Relaxed structures: I4/mcm Nb5Ge3(110) on Fd-3m C(110)

1 cell of Nb5Ge3(110) on 4 of C(110), with [001] along [1-10]; the film is strained by −0.9% and −1.8% in the plane and +1.1% along its normal. The learned potential PET-MAD placed the film on the substrate, for up to three pairs of terminations. DFT then relaxed up to 6 Å on each side of the interface, with the rest of the substrate held and the rest of the film rigid, and the same atoms of each slab alone.

The strained slab of I4/mcm Nb5Ge3(110) alone (12 Ge and 20 Nb atoms), relaxed in r2SCAN+rVV10:
32
Lattice="-5.0329 0 0 -2.5165 -7.1176 0 0 0 26.88" pbc="T T F"
Ge -5.032 -2.109 6.719
Nb -2.503 -3.564 6.818
Nb -2.53 -0.663 6.823
Nb -2.487 -6.714 7.83
Nb -5.061 -4.621 7.833
Nb -3.784 -2.105 9.237
Nb -1.25 -2.113 9.235
Ge -5.018 -6.875 9.276
Ge -2.532 -4.46 9.275
Nb -2.505 -6.707 10.704
Nb -5.045 -4.628 10.706
Ge -5.034 -2.109 11.642
Nb -2.504 -3.548 11.83
Nb -2.53 -0.671 11.83
Ge -6.292 -5.668 12.88
Ge -3.775 -5.668 12.879
Nb -5.033 -3.54 13.945
Nb -5.034 -0.68 13.946
Ge -2.517 -2.11 14.116
Nb -5.035 -6.695 15.028
Nb -2.518 -4.64 15.028
Ge -2.518 -6.868 16.499
Ge -5.034 -4.468 16.501
Nb -3.765 -2.11 16.517
Nb -1.27 -2.109 16.516
Nb -5.029 -6.717 17.932
Nb -2.515 -4.623 17.932
Nb -5.029 -3.569 19.024
Ge -2.512 -2.111 18.961
Nb -5.027 -0.649 19.024
Ge -6.287 -5.667 20.118
Ge -3.773 -5.667 20.115

The strained slab of I4/mcm Nb5Ge3(110) alone (12 Ge and 20 Nb atoms), relaxed in r2SCAN+rVV10:
32
Lattice="-5.0329 0 0 -2.5165 -7.1176 0 0 0 28" pbc="T T F"
Ge -5.086 -0.157 6.871
Ge -6.344 -3.716 7.822
Nb -3.836 -5.195 7.875
Nb -3.818 -2.236 7.875
Nb -6.287 -6.231 8.924
Nb -1.368 -1.2 8.924
Ge -3.793 -6.073 10.373
Nb -5.093 -3.727 10.362
Nb -2.562 -3.704 10.362
Ge -3.861 -1.358 10.372
Nb -6.352 -6.258 11.84
Nb -1.303 -1.173 11.84
Ge -6.343 -3.716 12.764
Nb -3.826 -5.146 12.934
Nb -3.829 -2.285 12.933
Ge -5.086 -0.157 14.001
Ge -2.569 -0.157 13.999
Nb -6.343 -5.146 15.066
Nb -1.312 -2.286 15.067
Ge -3.827 -3.716 15.237
Nb -3.823 -6.245 16.156
Nb -3.834 -1.185 16.156
Ge -6.315 -6.069 17.609
Nb -2.579 -3.722 17.646
Ge -1.339 -1.361 17.608
Nb -5.075 -3.708 17.651
Nb -3.764 -6.234 19.033
Nb -3.881 -1.198 19.034
Nb -6.365 -5.177 20.123
Ge -3.819 -3.717 20.086
Nb -1.285 -2.254 20.12
Ge -2.572 -0.158 21.11
